Relaxed surfaces of PtNiCo2 (Cmcm)

Miller indices refer to the conventional cell with roughly a = 5.2 Å, b = 9.0 Å, c = 4.1 Å. A slab's termination, or an adsorbate's site, needn't be the most stable one. Unless it was free, the lattice is the bulk crystal's, which may come from another functional.

A (001) slab (12 Co, 6 Ni and 6 Pt atoms, net moment 31.2 μB), relaxed in r2SCAN:
24
Lattice="5.1035 0 0 2.5517 4.5447 0 0 0 24.5615" pbc="T T F"
Pt 2.552 1.538 7.112
Ni 5.103 1.493 7.138
Co 3.77 3.847 7.179
Co 6.437 3.847 7.179
Co 1.225 0.719 9.169
Co 3.878 0.719 9.169
Ni 2.552 3.046 9.175
Pt 5.103 3.013 9.192
Ni 5.103 1.488 11.244
Co 3.771 3.851 11.244
Co 6.436 3.851 11.244
Pt 2.552 1.541 11.253
Co 1.219 0.694 13.317
Co 3.885 0.694 13.317
Pt 5.103 3.004 13.308
Ni 2.552 3.057 13.317
Pt 2.552 1.532 15.369
Ni 5.103 1.499 15.387
Co 3.777 3.825 15.393
Co 6.43 3.825 15.393
Co 1.218 0.697 17.382
Co 3.886 0.697 17.382
Pt 5.103 3.007 17.449
Ni 2.552 3.052 17.424

A (010) slab (12 Co, 6 Ni and 6 Pt atoms, net moment 31.3 μB), relaxed in r2SCAN:
24
Lattice="4.1366 0 0 0 5.1035 0 0 0 26.3892" pbc="T T F"
Pt 1.034 0 7.219
Ni 1.034 2.552 7.268
Co 3.102 1.363 7.904
Co 3.102 3.741 7.904
Co 1.034 1.345 9.367
Co 1.034 3.759 9.367
Pt 3.102 0 10.176
Ni 3.102 2.552 10.153
Ni 1.034 0 11.704
Pt 1.034 2.552 11.672
Co 3.102 1.219 12.488
Co 3.102 3.885 12.488
Co 1.034 1.219 13.901
Co 1.034 3.885 13.901
Ni 3.102 0 14.685
Pt 3.102 2.552 14.717
Pt 1.034 0 16.213
Ni 1.034 2.552 16.236
Co 3.102 1.345 17.022
Co 3.102 3.759 17.022
Co 1.034 1.363 18.485
Co 1.034 3.741 18.485
Ni 3.102 2.552 19.121
Pt 3.102 0 19.17

A (110) slab (12 Co, 6 Ni and 6 Pt atoms, net moment 31.5 μB), relaxed in r2SCAN:
24
Lattice="4.1366 0 0 0 5.2121 0 0 0 26.0622" pbc="T T F"
Pt 3.102 5.118 7.187
Co 3.102 2.512 7.297
Co 1.034 1.263 7.839
Ni 1.034 3.726 7.816
Ni 3.102 1.2 9.326
Co 3.102 3.733 9.33
Co 1.034 2.491 9.975
Pt 1.034 5.088 10.057
Pt 3.102 2.406 11.563
Co 3.102 5.005 11.626
Ni 1.034 1.08 12.294
Co 1.034 3.789 12.303
Co 3.102 0.994 13.759
Ni 3.102 3.702 13.768
Co 1.034 4.989 14.436
Pt 1.034 2.376 14.5
Pt 3.102 4.906 16.005
Co 3.102 2.291 16.087
Co 1.034 1.049 16.732
Ni 1.034 3.582 16.736
Ni 3.102 1.056 18.246
Co 3.102 3.519 18.223
Co 1.034 2.27 18.765
Pt 1.034 4.876 18.876

A (021) slab (16 Co, 8 Ni and 8 Pt atoms, net moment 41.8 μB), relaxed in r2SCAN:
32
Lattice="5.1035 0 0 2.5517 6.1454 0 0 0 25.8674" pbc="T T F"
Co 3.888 4.098 7.307
Co 6.319 4.098 7.307
Pt 2.552 2.106 8.076
Ni 5.103 2.187 8.144
Pt 2.552 5.829 8.553
Ni 5.103 5.765 8.591
Co 3.874 3.771 9.606
Co 6.332 3.771 9.606
Co 1.227 1.331 10.161
Co 3.877 1.331 10.161
Ni 2.552 5.502 11.136
Pt 5.103 5.47 11.145
Ni 5.103 2.952 11.641
Pt 2.552 2.982 11.685
Co 1.217 0.977 12.639
Co 3.886 0.977 12.639
Co 3.769 4.691 13.228
Co 6.438 4.691 13.228
Ni 2.552 2.715 14.226
Pt 5.103 2.685 14.182
Pt 2.552 0.197 14.722
Ni 5.103 0.165 14.732
Co 3.778 4.336 15.707
Co 6.429 4.336 15.707
Co 1.323 1.896 16.262
Co 3.781 1.896 16.262
Pt 2.552 5.984 17.314
Ni 5.103 6.048 17.277
Ni 2.552 3.48 17.724
Pt 5.103 3.561 17.791
Co 1.336 1.569 18.56
Co 3.768 1.569 18.56
